Relaxed point defects in Li3Ga7N8 (Pmc21)

Each is one defect in a periodic cell, named by the atoms that it adds and removes. Nearby atoms may have rearranged, and its site needn't be the most stable one. Unless it was free, the lattice is the bulk crystal's, which may come from another functional.

Li in place of one N atom (Ga56Li25N63, charge -2), loosely relaxed in r2SCAN:
144
Lattice="6.4044 -5.593 0 -6.4044 -5.593 0 0 0 -21.8648" pbc="T T T"
Li -3.181 -5.634 -21.826
Li 3.171 -5.632 -21.818
Ga -1.598 -2.732 -21.612
Ga 1.594 -2.738 -21.596
Ga -1.624 -8.368 -21.49
Ga 1.636 -8.375 -21.47
Li 4.833 -6.25 -20.056
Li -1.511 -6.404 -19.981
Li -4.807 -6.294 -20.029
Li -3.106 -3.995 -19.985
Li 3.152 -3.961 -19.994
Li -0.046 -3.927 -19.96
Li 0.008 -9.477 -19.937
Li 1.48 -6.438 -19.94
N -1.721 -8.473 -19.223
N 1.737 -8.484 -19.226
N -1.538 -2.859 -19.009
N 1.564 -2.785 -19.034
N -0.007 -11.165 -18.828
N -3.186 -5.599 -18.829
N 3.171 -5.597 -18.821
N 0.018 -5.623 -18.749
Ga 3.279 -7.538 -18.323
Ga -3.21 -7.467 -18.233
Ga -0.011 -1.844 -18.193
Ga -4.79 -4.601 -18.113
Ga 4.779 -4.628 -18.105
Ga 1.57 -4.543 -18.147
Ga -1.574 -4.725 -18.044
Ga -0.171 -7.691 -17.949
Li 1.639 -6.463 -16.988
N -3.376 -7.447 -16.281
N 3.271 -7.391 -16.312
N 1.58 -4.681 -16.195
N -4.806 -4.598 -16.177
N 4.819 -4.539 -16.175
N -0.036 -1.85 -16.238
N -1.633 -4.63 -16.138
Ga -1.568 -8.1 -15.701
Ga -0.005 -11.146 -15.597
Ga 1.502 -8.263 -15.599
Ga -3.243 -5.595 -15.587
Ga -1.629 -2.777 -15.585
Ga 1.532 -2.825 -15.579
Ga 3.272 -5.508 -15.54
Ga -0.149 -5.879 -15.429
N -1.627 -8.398 -13.619
N 1.597 -8.41 -13.57
N -3.223 -5.609 -13.623
N 3.192 -5.593 -13.608
N -1.627 -2.787 -13.617
N 1.576 -2.802 -13.615
N -0.016 -0.013 -13.635
N -0.03 -5.572 -13.483
Ga -3.212 -7.454 -13.02
Ga -0.027 -7.457 -13.011
Ga 3.184 -7.441 -13.004
Ga 4.8 -4.657 -12.952
Ga -0.023 -1.851 -13.009
Ga -4.818 -4.69 -12.945
Ga -1.647 -4.656 -12.917
Ga 1.589 -4.665 -12.925
Li -0.023 -5.583 -11.051
N -3.22 -7.481 -11.006
N -0.016 -7.485 -10.99
N 3.185 -7.474 -10.999
Li 3.192 -5.583 -10.961
Li 6.388 -5.593 -10.955
N -4.823 -4.678 -11.019
N -1.634 -4.65 -10.995
N 1.592 -4.658 -11.001
N 4.794 -4.668 -11.025
N -0.018 -1.89 -11.006
Li -3.222 -5.593 -10.944
Ga -1.617 -8.459 -10.811
Ga 1.584 -8.465 -10.837
Ga -1.623 -2.855 -10.757
Ga 1.587 -2.86 -10.781
Li -1.592 -4.865 -9.107
Li 1.569 -4.862 -9.111
Li -4.816 -4.822 -9.107
Li 4.791 -4.837 -9.113
Li -3.209 -7.333 -9.016
Li -0.001 -7.33 -9.025
Li 3.162 -7.33 -9.017
Li -0.004 -1.73 -9.016
N -1.613 -8.373 -7.951
N -1.61 -2.776 -7.959
N 1.588 -2.775 -7.954
N 1.591 -8.372 -7.945
N -3.21 -5.604 -7.875
N -0.01 -5.604 -7.867
N 3.188 -5.603 -7.875
N 6.393 -5.6 -7.879
Ga -0.012 -9.321 -7.216
Ga -3.21 -3.73 -7.218
Ga -0.011 -3.73 -7.215
Ga 3.19 -3.731 -7.218
Ga -4.813 -6.523 -7.14
Ga -1.61 -6.531 -7.135
Ga 1.589 -6.529 -7.131
Ga 4.792 -6.525 -7.142
N -0.007 -9.331 -5.266
N -3.207 -3.739 -5.265
N -0.007 -3.741 -5.262
N 3.194 -3.738 -5.265
N -4.812 -6.537 -5.217
N -1.606 -6.543 -5.213
N 1.593 -6.541 -5.211
N 4.797 -6.538 -5.217
Ga -1.606 -8.406 -4.589
Ga 1.594 -8.406 -4.59
Ga -3.205 -5.595 -4.58
Ga -0.006 -5.598 -4.567
Ga 3.192 -5.594 -4.578
Ga 6.397 -5.588 -4.576
Ga -1.607 -2.809 -4.595
Ga 1.594 -2.808 -4.596
N -1.604 -8.407 -2.662
N 1.599 -8.407 -2.664
N -3.198 -5.6 -2.653
N -1.601 -2.805 -2.666
N 1.596 -2.806 -2.667
N -0.003 -11.177 -2.645
N -0.002 -5.604 -2.634
N 3.19 -5.599 -2.65
Ga 0 -9.321 -1.972
Ga -4.802 -6.529 -1.959
Ga 4.796 -6.525 -1.962
Ga -3.204 -3.747 -2.009
Ga -0.002 -3.748 -2.014
Ga 3.198 -3.746 -2.006
Ga -1.606 -6.553 -1.927
Ga 1.6 -6.559 -1.917
N -4.803 -6.537 -0.064
N 4.801 -6.529 -0.067
N -3.172 -3.731 -0.072
N -0.002 -3.713 -0.052
N 3.177 -3.726 -0.069
N 0.003 -9.304 -0.032
N -1.594 -6.573 -0.04
N 1.592 -6.58 -0.029
Li 0.004 -5.626 -0.004
Li 0.004 -0.01 -0.001

Li in place of one N atom (Ga56Li25N63, charge +1, atomic moments summing to 0.6 μB), loosely relaxed in r2SCAN:
144
Lattice="6.4044 -5.593 0 -6.4044 -5.593 0 0 0 -21.8648" pbc="T T T"
Li 0.001 -11.105 -21.848
Li -3.16 -5.565 -21.842
Ga 1.764 -7.996 -21.665
Ga -1.57 -2.719 -21.666
Li 0.095 -5.563 -21.607
Ga 1.602 -2.695 -21.638
Ga -1.658 -8.389 -21.498
Li 0.193 -9.39 -19.985
Li -4.802 -6.286 -20.035
Li -1.623 -6.321 -20.021
Li 4.777 -6.318 -20.043
Li -3.269 -3.805 -19.95
Li 3.131 -3.935 -19.927
Li 0.002 -3.804 -19.895
Li 1.64 -6.526 -19.713
N -1.605 -8.401 -19.016
N 1.601 -2.816 -18.951
N 0.018 -11.161 -18.853
N 0.009 -5.594 -18.86
N -1.588 -2.809 -18.934
N 1.615 -8.41 -18.779
N -3.202 -5.575 -18.846
N 3.206 -5.601 -18.808
Ga -3.21 -7.454 -18.192
Ga 0.008 -1.846 -18.172
Ga -0.022 -7.472 -18.135
Ga 3.245 -7.476 -18.1
Ga -1.603 -4.659 -18.092
Ga 1.601 -4.656 -18.07
Ga 4.824 -4.656 -18.115
Ga -4.794 -4.667 -18.042
N -3.196 -7.464 -16.242
N -0.011 -7.458 -16.202
N 3.22 -7.459 -16.175
N -1.595 -4.654 -16.175
N 1.602 -4.654 -16.164
N 4.813 -4.646 -16.191
N 0.005 -1.864 -16.226
N -4.798 -4.666 -16.137
Ga -1.607 -8.391 -15.537
Ga 1.604 -8.389 -15.539
Ga -3.192 -5.61 -15.532
Ga 0 -5.601 -15.526
Ga 3.214 -5.594 -15.534
Ga -1.585 -2.799 -15.528
Ga 1.605 -2.789 -15.548
Ga -0.002 -0.012 -15.529
N -1.602 -8.398 -13.605
N 1.604 -8.394 -13.602
N -3.194 -5.611 -13.603
N 0.003 -5.609 -13.6
N 3.208 -5.602 -13.604
N -1.593 -2.806 -13.597
N 1.607 -2.798 -13.612
N -0.003 -0.019 -13.601
Ga -3.199 -7.452 -12.972
Ga 0 -7.454 -12.977
Ga 3.208 -7.448 -12.982
Ga 0.006 -1.861 -12.971
Ga -4.801 -4.682 -12.923
Ga -1.597 -4.68 -12.908
Ga 1.604 -4.675 -12.918
Ga 4.807 -4.678 -12.91
N -3.2 -7.486 -10.998
N 0.002 -7.486 -11
N 3.205 -7.485 -11.003
N -4.801 -4.669 -11.02
N -1.598 -4.668 -11.008
N 1.604 -4.666 -11.016
N 4.806 -4.666 -11.009
N 0.003 -1.893 -10.997
Li -6.403 -5.592 -10.934
Li -3.2 -5.591 -10.932
Li 0.004 -5.592 -10.94
Li 3.204 -5.591 -10.941
Ga -1.598 -8.461 -10.751
Ga 1.604 -8.463 -10.776
Ga -1.599 -2.869 -10.75
Ga 1.604 -2.869 -10.752
Li -4.804 -4.854 -9.12
Li -1.592 -4.86 -9.113
Li 1.601 -4.853 -9.116
Li 4.8 -4.859 -9.116
Li -3.198 -7.32 -9.028
Li 0.008 -7.322 -9.027
Li 3.192 -7.32 -9.031
Li 0.003 -1.731 -9.029
N -1.602 -8.368 -7.997
N 1.6 -8.37 -7.983
N -1.597 -2.781 -8.004
N 1.601 -2.78 -7.997
N -3.202 -5.606 -7.894
N -0.001 -5.603 -7.889
N 3.202 -5.602 -7.89
N 0 -0.013 -7.898
Ga -0.007 -9.325 -7.262
Ga -3.197 -3.73 -7.266
Ga 0.002 -3.729 -7.254
Ga 3.203 -3.724 -7.259
Ga -4.804 -6.531 -7.172
Ga -1.602 -6.529 -7.165
Ga 1.6 -6.524 -7.168
Ga 4.805 -6.535 -7.177
N -0.013 -9.336 -5.298
N -3.194 -3.734 -5.306
N 0.006 -3.734 -5.287
N 3.202 -3.725 -5.294
N -4.807 -6.543 -5.242
N -1.609 -6.539 -5.232
N 1.602 -6.532 -5.237
N 4.804 -6.548 -5.249
Ga 1.599 -8.411 -4.69
Ga -3.217 -5.582 -4.651
Ga 3.217 -5.579 -4.665
Ga -1.603 -8.398 -4.632
Ga -0.008 -5.59 -4.641
Ga -1.596 -2.812 -4.637
Ga 1.602 -2.807 -4.625
Ga -0.004 -0.009 -4.646
N 1.592 -8.419 -2.753
N -1.587 -8.375 -2.666
N -3.259 -5.561 -2.697
N -0.019 -5.609 -2.675
N 3.242 -5.563 -2.712
N -1.596 -2.811 -2.681
N 1.607 -2.809 -2.666
N -0.005 -0.025 -2.693
Ga 0.019 -9.403 -2.103
Ga -1.719 -6.464 -2.056
Ga 1.678 -6.523 -2.143
Ga -3.217 -3.719 -2.06
Ga -4.822 -6.53 -1.988
Ga 4.81 -6.533 -2.005
Ga 0.006 -3.76 -2.04
Ga 3.219 -3.728 -2.04
Li -0.068 -7.403 -0.963
N 0.082 -9.122 -0.123
N -1.518 -6.566 -0.104
N -4.789 -6.494 -0.079
N 4.769 -6.498 -0.092
N -3.2 -3.635 -0.093
Li 3.077 -5.681 -0.02
N 3.162 -3.752 -0.041
N 0.028 -3.709 -0.046

Li in place of one N atom (Ga56Li25N63, charge -1, atomic moments summing to 0.6 μB), loosely relaxed in r2SCAN:
144
Lattice="6.4044 -5.593 0 -6.4044 -5.593 0 0 0 -21.8648" pbc="T T T"
Ga -1.605 -2.739 -21.672
Ga 1.594 -2.747 -21.653
Ga -1.618 -8.362 -21.555
Ga 1.621 -8.369 -21.533
Li 4.83 -6.286 -20.065
Li 0.003 -9.553 -19.996
Li -1.532 -6.392 -20.012
Li 1.507 -6.413 -19.983
Li -4.807 -6.332 -20.042
Li -3.122 -3.984 -19.989
Li 3.162 -3.957 -19.997
Li -0.05 -3.92 -19.965
N -1.7 -8.479 -19.184
N 1.692 -8.486 -19.19
N -1.558 -2.871 -18.953
N 1.572 -2.808 -18.979
N -3.188 -5.614 -18.823
N 3.178 -5.606 -18.805
N 6.395 -5.596 -18.824
N 0.019 -5.655 -18.741
Ga 3.25 -7.535 -18.295
Ga -3.202 -7.482 -18.223
Ga -0.013 -1.866 -18.182
Ga -0.096 -7.756 -18.118
Ga -4.793 -4.64 -18.115
Ga 1.575 -4.579 -18.13
Ga 4.788 -4.648 -18.099
Ga -1.579 -4.729 -18.045
Li 1.49 -6.522 -16.924
N -3.282 -7.47 -16.266
N 3.193 -7.398 -16.283
N -4.803 -4.664 -16.179
N 1.542 -4.7 -16.164
N 4.819 -4.549 -16.168
N -0.032 -1.856 -16.227
N -1.657 -4.61 -16.137
Ga -0.015 -11.169 -15.568
Ga -1.502 -8.144 -15.627
Ga -3.228 -5.618 -15.557
Ga -1.642 -2.763 -15.565
Ga 1.559 -2.818 -15.559
Ga 1.553 -8.393 -15.542
Ga 3.246 -5.51 -15.521
Ga -0.184 -5.741 -15.385
N -1.604 -8.383 -13.607
N 1.596 -8.401 -13.568
N -3.22 -5.602 -13.603
N 3.195 -5.582 -13.592
N 6.391 -5.603 -13.614
N -1.629 -2.774 -13.608
N 1.588 -2.789 -13.607
N -0.023 -5.548 -13.459
Ga -3.204 -7.446 -12.993
Ga -0.015 -7.435 -12.973
Ga 3.186 -7.428 -12.977
Ga -0.018 -1.851 -12.985
Ga -4.819 -4.686 -12.914
Ga 4.806 -4.651 -12.929
Ga -1.651 -4.637 -12.892
Ga 1.601 -4.645 -12.897
N -3.211 -7.473 -10.995
N -0.009 -7.473 -10.976
N 3.185 -7.465 -10.987
Li -0.019 -5.567 -11.017
N -4.819 -4.665 -11.001
N 4.799 -4.656 -11.013
N -1.633 -4.638 -10.98
N 1.599 -4.645 -10.984
N -0.012 -1.882 -10.993
Li -3.219 -5.583 -10.912
Li 3.196 -5.572 -10.925
Li 6.391 -5.584 -10.928
Ga 1.588 -8.455 -10.773
Ga -1.61 -8.45 -10.764
Ga -1.618 -2.843 -10.723
Ga 1.593 -2.849 -10.737
Li -1.593 -4.859 -9.099
Li 1.571 -4.858 -9.102
Li -4.816 -4.833 -9.097
Li 4.793 -4.838 -9.105
Li -3.202 -7.319 -9.01
Li -0.005 -7.308 -9.017
Li 3.17 -7.314 -9.009
Li -0.005 -1.717 -9.008
N -1.612 -8.365 -7.976
N 1.592 -8.365 -7.973
N -1.609 -2.769 -7.984
N 1.59 -2.768 -7.979
N -3.21 -5.597 -7.885
N -0.01 -5.596 -7.877
N 3.19 -5.597 -7.885
N 6.395 -5.594 -7.887
Ga -0.01 -9.314 -7.229
Ga -3.21 -3.724 -7.231
Ga -0.01 -3.723 -7.227
Ga 3.19 -3.725 -7.23
Ga -4.812 -6.517 -7.145
Ga -1.609 -6.522 -7.143
Ga 1.59 -6.52 -7.141
Ga 4.793 -6.517 -7.147
N -0.007 -9.323 -5.277
N -3.207 -3.732 -5.276
N -0.007 -3.733 -5.273
N 3.195 -3.732 -5.276
N -4.812 -6.534 -5.223
N -1.608 -6.537 -5.223
N 1.592 -6.537 -5.222
N 4.795 -6.534 -5.224
Ga -0.008 -11.176 -4.589
Ga -1.607 -8.399 -4.6
Ga 1.594 -8.399 -4.602
Ga -3.207 -5.589 -4.591
Ga -0.008 -5.592 -4.585
Ga 3.191 -5.589 -4.591
Ga -1.607 -2.803 -4.605
Ga 1.594 -2.804 -4.606
N -0.003 -11.177 -2.656
N -1.607 -8.403 -2.67
N 1.597 -8.403 -2.673
N -3.203 -5.596 -2.661
N 3.191 -5.596 -2.66
N -1.606 -2.805 -2.67
N 1.594 -2.806 -2.672
N -0.004 -5.599 -2.65
Ga -0.003 -9.323 -2.009
Ga -4.805 -6.528 -1.978
Ga -1.607 -6.545 -1.956
Ga 4.796 -6.522 -1.984
Ga -3.211 -3.748 -2.03
Ga -0.005 -3.749 -2.036
Ga 3.199 -3.747 -2.03
Ga 1.598 -6.55 -1.949
N -0.001 -9.313 -0.062
N -1.598 -6.565 -0.062
N 1.592 -6.573 -0.053
N -4.805 -6.543 -0.077
N 4.798 -6.534 -0.082
N -3.186 -3.732 -0.082
N -0.007 -3.719 -0.064
N 3.183 -3.729 -0.08
Li 0.002 -0.021 -0.053
Li -3.19 -5.632 -0.001
Li 0.001 -5.626 -0.04
Li 3.176 -5.631 0

Li in place of one Ga atom (Ga55Li25N64, charge -2), loosely relaxed in r2SCAN:
144
Lattice="6.4044 -5.593 0 -6.4044 -5.593 0 0 0 -21.8648" pbc="T T T"
Li -3.197 -5.597 -21.805
Li 0.003 -5.595 -21.812
Li 3.2 -5.595 -21.811
Li -0.004 -0.004 -21.805
Ga -1.599 -8.322 -21.575
Ga 1.601 -8.321 -21.576
Ga -1.603 -2.729 -21.575
Ga 1.602 -2.72 -21.591
Li -4.803 -6.297 -20.016
Li -1.584 -6.323 -20.019
Li 1.601 -6.333 -20.015
Li 4.787 -6.323 -20.019
Li 0.014 -9.467 -19.923
Li -3.216 -3.873 -19.923
Li 0.005 -3.876 -19.938
Li 3.198 -3.876 -19.938
N -1.601 -8.407 -19.008
N 1.601 -8.404 -19.004
N -1.601 -2.814 -19.008
N 1.601 -2.811 -18.992
N -0.005 -11.178 -18.862
N -3.197 -5.585 -18.862
N 0.005 -5.578 -18.867
N 3.197 -5.578 -18.867
Ga -3.196 -7.456 -18.198
Ga -0.006 -1.863 -18.197
Ga 0.01 -7.458 -18.149
Ga 3.193 -7.458 -18.148
Ga -1.599 -4.661 -18.107
Ga 1.601 -4.663 -18.107
Ga 4.802 -4.661 -18.107
Ga -4.804 -4.649 -18.049
N -3.208 -7.486 -16.258
N -0.059 -7.423 -16.261
N 3.261 -7.419 -16.26
N 0.006 -1.893 -16.256
N -4.802 -4.72 -16.186
N 1.6 -4.655 -16.198
N -1.607 -4.644 -16.202
N 4.812 -4.644 -16.201
Ga -1.57 -8.376 -15.604
Ga -6.381 -5.6 -15.601
Ga -3.223 -5.601 -15.601
Ga -0.008 -5.632 -15.6
Ga 3.21 -5.628 -15.601
Ga -1.635 -2.784 -15.604
Ga 1.602 -2.802 -15.591
Li 1.601 -8.398 -15.539
N -1.611 -8.406 -13.643
N -3.187 -5.629 -13.648
N -0.002 -5.597 -13.646
N 3.205 -5.595 -13.646
N -1.594 -2.813 -13.643
N 1.601 -2.807 -13.634
N -0.016 -0.039 -13.648
N 1.601 -8.403 -13.391
Ga -0.022 -7.44 -13.061
Ga 3.221 -7.438 -13.061
Ga -3.199 -7.459 -13.031
Ga -4.804 -4.731 -12.99
Ga -1.605 -4.682 -12.968
Ga 1.601 -4.689 -12.968
Ga 4.809 -4.682 -12.968
Ga -0.005 -1.87 -13.03
Ga 1.601 -8.465 -11.115
N -3.202 -7.493 -11.028
N -0.02 -7.465 -11.024
N 3.222 -7.466 -11.024
Li -3.204 -5.598 -10.973
Li -0.006 -5.591 -10.982
Li 3.208 -5.591 -10.982
N -4.803 -4.701 -11.046
N -1.604 -4.666 -11.045
N 1.601 -4.674 -11.043
N 4.806 -4.666 -11.044
N 0 -1.9 -11.027
Li 0.002 -0.006 -10.973
Ga -1.588 -8.456 -10.821
Ga -1.614 -2.863 -10.821
Ga 1.601 -2.872 -10.823
Li 1.601 -4.866 -9.126
Li -1.6 -4.847 -9.127
Li 4.802 -4.847 -9.126
Li -4.804 -4.712 -9.138
Li 0.081 -7.387 -9.048
Li 3.121 -7.387 -9.048
Li -3.205 -7.324 -9.034
Li 0.003 -1.73 -9.034
N 1.601 -2.77 -7.953
N -1.603 -8.373 -7.941
N 1.601 -8.373 -7.885
N -3.195 -5.595 -7.874
N 0.008 -5.601 -7.873
N 3.194 -5.601 -7.873
N 6.397 -5.594 -7.873
N -1.6 -2.78 -7.942
Ga -0.004 -9.32 -7.2
Ga -4.803 -6.509 -7.152
Ga -3.198 -3.728 -7.202
Ga 0.003 -3.725 -7.217
Ga 3.199 -3.726 -7.216
Ga -1.593 -6.528 -7.148
Ga 1.601 -6.527 -7.122
Ga 4.795 -6.528 -7.148
N 0.002 -3.724 -5.253
N 3.201 -3.726 -5.253
N -0.004 -9.322 -5.242
N -4.804 -6.526 -5.213
N -1.598 -6.53 -5.211
N 1.601 -6.526 -5.194
N 4.8 -6.53 -5.211
N -3.198 -3.729 -5.244
Ga -0.002 -11.176 -4.578
Ga -1.603 -8.39 -4.587
Ga 1.602 -8.394 -4.587
Ga -3.2 -5.583 -4.579
Ga -0.001 -5.579 -4.575
Ga 3.203 -5.58 -4.575
Ga -1.601 -2.797 -4.587
Ga 1.602 -2.795 -4.59
N -0.001 -11.169 -2.641
N -1.602 -8.384 -2.648
N 1.603 -8.387 -2.647
N -3.201 -5.58 -2.641
N -0.001 -5.573 -2.638
N 3.204 -5.577 -2.638
N -1.602 -2.792 -2.648
N 1.603 -2.79 -2.649
Ga 0 -9.32 -2
Ga -3.202 -3.732 -2.001
Ga 0 -3.725 -2.002
Ga 3.203 -3.73 -2.002
Ga -4.804 -6.511 -1.95
Ga -1.6 -6.516 -1.946
Ga 1.6 -6.517 -1.949
Ga 4.805 -6.516 -1.946
N -4.803 -6.52 -0.054
N -1.597 -6.528 -0.052
N 1.601 -6.528 -0.055
N 4.801 -6.529 -0.052
N 0 -9.291 -0.036
N -3.202 -3.698 -0.036
N 0.002 -3.693 -0.039
N 3.201 -3.693 -0.039

Ga in place of one N atom (Ga57Li24N63, charge +2), loosely relaxed in r2SCAN:
144
Lattice="6.4044 -5.593 0 -6.4044 -5.593 0 0 0 -21.8648" pbc="T T T"
Li -3.281 -5.69 -21.678
Ga -1.559 -8.373 -21.633
Ga 1.625 -2.792 -21.609
Ga 1.658 -8.193 -21.421
Ga -1.56 -2.634 -21.38
Li -4.873 -6.384 -20.001
Li -1.491 -6.411 -19.961
Li 4.799 -6.147 -20.043
Li 0.071 -9.471 -19.917
Li 0.073 -3.969 -19.88
Li -3.232 -3.896 -19.878
Li 3.232 -3.917 -19.922
Li 1.65 -6.513 -19.652
N -1.569 -8.429 -18.98
N 1.622 -2.851 -18.985
N -1.561 -2.848 -19.033
N -3.176 -5.625 -18.877
N 1.646 -8.454 -18.836
N -6.383 -5.603 -18.831
N 0.036 -5.633 -18.773
N 3.234 -5.612 -18.798
Ga -3.181 -7.487 -18.183
Ga 0.019 -1.889 -18.184
Ga 0.012 -7.518 -18.096
Ga 3.278 -7.496 -18.122
Ga -1.582 -4.71 -18.078
Ga 4.838 -4.682 -18.054
Ga -4.774 -4.712 -18.046
Ga 1.64 -4.671 -18.038
N -3.177 -7.488 -16.243
N 0.02 -7.494 -16.184
N 3.246 -7.489 -16.204
N -1.581 -4.676 -16.178
N 4.832 -4.673 -16.159
N 0.023 -1.898 -16.246
N -4.775 -4.693 -16.15
N 1.629 -4.672 -16.147
Ga -1.587 -8.412 -15.518
Ga 1.635 -8.419 -15.526
Ga -3.174 -5.635 -15.521
Ga 0.023 -5.625 -15.521
Ga 3.233 -5.626 -15.518
Ga -1.565 -2.823 -15.525
Ga 1.626 -2.809 -15.532
Ga 0.023 -0.042 -15.522
N -1.583 -8.412 -13.599
N 1.626 -8.413 -13.602
N -3.175 -5.628 -13.602
N 0.021 -5.625 -13.601
N 3.227 -5.625 -13.599
N -1.575 -2.822 -13.604
N 1.624 -2.812 -13.608
N 0.02 -0.037 -13.602
Ga -3.181 -7.468 -12.964
Ga 0.021 -7.47 -12.971
Ga 3.228 -7.469 -12.971
Ga 0.021 -1.877 -12.966
Ga -4.78 -4.698 -12.916
Ga -1.577 -4.693 -12.906
Ga 1.624 -4.691 -12.915
Ga 4.827 -4.693 -12.908
N -3.184 -7.496 -10.996
N 0.02 -7.496 -10.999
N 3.223 -7.497 -11
N -4.783 -4.679 -11.017
N -1.581 -4.676 -11.009
N 1.621 -4.676 -11.017
N 4.824 -4.676 -11.01
N 0.02 -1.903 -10.997
Li -6.384 -5.6 -10.945
Li -3.182 -5.601 -10.935
Li 0.02 -5.602 -10.944
Li 3.223 -5.602 -10.945
Ga 1.621 -8.473 -10.766
Ga -1.582 -8.47 -10.747
Ga -1.581 -2.878 -10.743
Ga 1.62 -2.879 -10.75
Li -4.791 -4.859 -9.12
Li -1.589 -4.868 -9.12
Li 1.619 -4.871 -9.126
Li 4.819 -4.867 -9.12
Li -3.204 -7.315 -9.034
Li 0.018 -7.322 -9.03
Li 3.22 -7.32 -9.033
Li 0.024 -1.707 -9.036
N -1.587 -8.37 -7.999
N 1.614 -8.368 -7.98
N -1.593 -2.766 -8.004
N 1.618 -2.761 -7.996
N -6.39 -5.599 -7.887
N -3.197 -5.596 -7.894
N 0.007 -5.595 -7.879
N 3.218 -5.598 -7.891
Ga 0.012 -9.321 -7.261
Ga -3.185 -3.724 -7.265
Ga 0.012 -3.704 -7.283
Ga 3.214 -3.722 -7.27
Ga -4.793 -6.513 -7.159
Ga -1.606 -6.531 -7.188
Ga 1.619 -6.524 -7.185
Ga 4.821 -6.521 -7.169
N 0.012 -9.319 -5.285
N -1.62 -6.538 -5.253
N 1.61 -6.515 -5.251
N -3.189 -3.718 -5.285
N 0.01 -3.684 -5.317
N 3.213 -3.717 -5.296
N -4.795 -6.513 -5.215
N 4.819 -6.519 -5.23
Ga -0.018 -5.55 -4.758
Ga -1.588 -8.399 -4.665
Ga 1.609 -8.377 -4.679
Ga 3.22 -5.57 -4.662
Ga -1.594 -2.784 -4.652
Ga 1.62 -2.786 -4.662
Ga 0.009 -11.166 -4.608
Ga -3.2 -5.564 -4.626
N -0.082 -5.515 -2.837
N -1.581 -8.399 -2.683
N 1.607 -8.343 -2.713
N 3.227 -5.568 -2.7
N -1.594 -2.772 -2.67
N 1.629 -2.784 -2.684
N 0.013 -11.16 -2.633
N -3.208 -5.548 -2.628
Ga -1.595 -6.548 -2.169
Ga 1.547 -6.433 -2.192
Ga 0.028 -3.701 -2.168
Ga 0.049 -9.299 -2.057
Ga -3.231 -3.656 -2.075
Ga 3.221 -3.736 -2.077
Ga -4.8 -6.521 -1.98
Ga 4.809 -6.517 -1.995
Li -1.587 -4.715 -0.507
Li 0.012 -11.156 -0.056
N 0.103 -9.209 -0.071
N -4.837 -6.602 -0.059
N -1.409 -6.516 -0.125
N 4.768 -6.497 -0.062
Li 3.083 -5.665 -0.076
N 3.237 -3.726 -0.064
Ga 0.512 -6.003 -0.016
N 0.04 -3.875 -0.046
N -3.158 -3.648 -0.027
